Relaxed structures from a DFT study of the reaction Cl* + H* → HCl(g) (recombinative desorption) at neighbouring atoms of two dimers in one row (Ge-Cl and Ge-H) on otherwise H-covered Si(001)-2×1

They can include metastable forms and reference structures, such as a clean host or a free molecule. Learned potentials proposed many of the starting structures, and made any amorphous part.

A slab (ClGe2H47Si110), relaxed in r2SCAN+rVV10 with the first 64 atoms held:
160
Lattice="15.3748 0 0 0 15.3748 0 0 0 25" pbc="T T F"
H 1.922 0.789 6
H 5.766 0.789 6
H 9.609 0.789 6
H 13.453 0.789 6
H 1.922 3.055 6
H 5.766 3.055 6
H 9.609 3.055 6
H 13.453 3.055 6
H 1.922 4.633 6
H 5.766 4.633 6
H 9.609 4.633 6
H 13.453 4.633 6
H 1.922 6.899 6
H 5.766 6.899 6
H 9.609 6.899 6
H 13.453 6.899 6
H 1.922 8.476 6
H 5.766 8.476 6
H 9.609 8.476 6
H 13.453 8.476 6
H 1.922 10.742 6
H 5.766 10.742 6
H 9.609 10.742 6
H 13.453 10.742 6
H 1.922 12.32 6
H 5.766 12.32 6
H 9.609 12.32 6
H 13.453 12.32 6
H 1.922 14.586 6
H 5.766 14.586 6
H 9.609 14.586 6
H 13.453 14.586 6
Si 1.922 1.922 6.968
Si 5.766 1.922 6.968
Si 9.609 1.922 6.968
Si 13.453 1.922 6.968
Si 1.922 5.766 6.968
Si 5.766 5.766 6.968
Si 9.609 5.766 6.968
Si 13.453 5.766 6.968
Si 1.922 9.609 6.968
Si 5.766 9.609 6.968
Si 9.609 9.609 6.968
Si 13.453 9.609 6.968
Si 1.922 13.453 6.968
Si 5.766 13.453 6.968
Si 9.609 13.453 6.968
Si 13.453 13.453 6.968
Si 0 1.922 8.327
Si 3.844 1.922 8.327
Si 7.687 1.922 8.327
Si 11.531 1.922 8.327
Si 0 5.766 8.327
Si 3.844 5.766 8.327
Si 7.687 5.766 8.327
Si 11.531 5.766 8.327
Si 0 9.609 8.327
Si 3.844 9.609 8.327
Si 7.687 9.609 8.327
Si 11.531 9.609 8.327
Si 0 13.453 8.327
Si 3.844 13.453 8.327
Si 7.687 13.453 8.327
Si 11.531 13.453 8.327
Si 3.876 0 9.684
Si 7.655 0 9.685
Si 11.565 0 9.683
Si 15.343 0 9.684
Si 3.874 3.842 9.681
Si 7.655 3.844 9.685
Si 11.566 3.843 9.683
Si 15.343 3.843 9.683
Si 3.875 7.687 9.684
Si 7.655 7.688 9.685
Si 11.564 7.687 9.686
Si 15.342 7.687 9.684
Si 3.874 11.532 9.683
Si 7.655 11.531 9.686
Si 11.563 11.531 9.685
Si 15.342 11.532 9.683
Si 1.922 0 10.958
Si 9.612 0 10.958
Si 1.922 3.844 10.959
Si 9.612 3.843 10.957
Si 1.922 7.687 10.959
Si 9.609 7.688 10.962
Si 1.921 11.531 10.959
Si 9.609 11.532 10.963
Si 5.765 0.001 11.125
Si 13.454 0.001 11.125
Si 5.761 3.839 11.12
Si 13.455 3.842 11.124
Si 5.765 7.686 11.125
Si 13.454 7.687 11.126
Si 5.763 11.536 11.123
Si 13.454 11.533 11.125
Si 1.922 1.922 12.274
Si 9.61 1.922 12.274
Si 1.922 5.765 12.275
Si 9.614 5.764 12.277
Si 1.921 9.609 12.275
Si 9.612 9.608 12.282
Si 1.921 13.453 12.274
Si 9.609 13.455 12.278
Si 5.764 1.922 12.528
Si 13.454 1.922 12.528
Si 5.752 5.759 12.52
Si 13.458 5.762 12.525
Si 5.75 9.613 12.521
Si 13.458 9.611 12.524
Si 5.762 13.456 12.528
Si 13.454 13.455 12.527
Si 7.782 5.712 13.748
Si 7.778 9.636 13.749
Si 0.11 1.922 13.768
Si 3.733 1.922 13.769
Si 7.797 1.922 13.765
Si 11.422 1.922 13.767
Si 0.111 5.765 13.768
Si 3.731 5.765 13.773
Si 11.431 5.758 13.771
Si 0.11 9.609 13.768
Si 3.729 9.609 13.773
Si 11.433 9.613 13.773
Si 0.109 13.453 13.768
Si 3.732 13.453 13.769
Si 7.793 13.479 13.764
Si 11.424 13.456 13.77
Si 0.717 0 14.988
Si 3.125 0.001 14.989
Si 8.404 0.011 14.989
Si 10.813 0.003 14.99
Si 0.717 3.843 14.989
Si 3.125 3.842 14.991
Si 8.406 3.828 14.998
Si 10.814 3.84 14.993
Si 0.719 7.687 14.988
Si 3.128 7.687 14.995
Ge 8.418 7.675 14.952
Si 10.872 7.684 14.997
Si 0.717 11.531 14.988
Si 3.125 11.532 14.99
Ge 8.401 11.547 15.036
Si 10.847 11.535 15
H 0.18 0 16.381
H 3.661 0.001 16.382
H 7.865 0.008 16.381
H 11.349 0.005 16.383
H 0.179 3.843 16.381
H 3.661 3.842 16.384
H 7.86 3.838 16.386
H 11.353 3.839 16.385
H 0.179 7.687 16.38
H 3.662 7.688 16.387
H 11.362 7.683 16.405
H 0.179 11.531 16.38
H 3.66 11.533 16.383
H 11.394 11.536 16.388
H 7.839 11.536 16.462
Cl 7.597 7.678 16.987
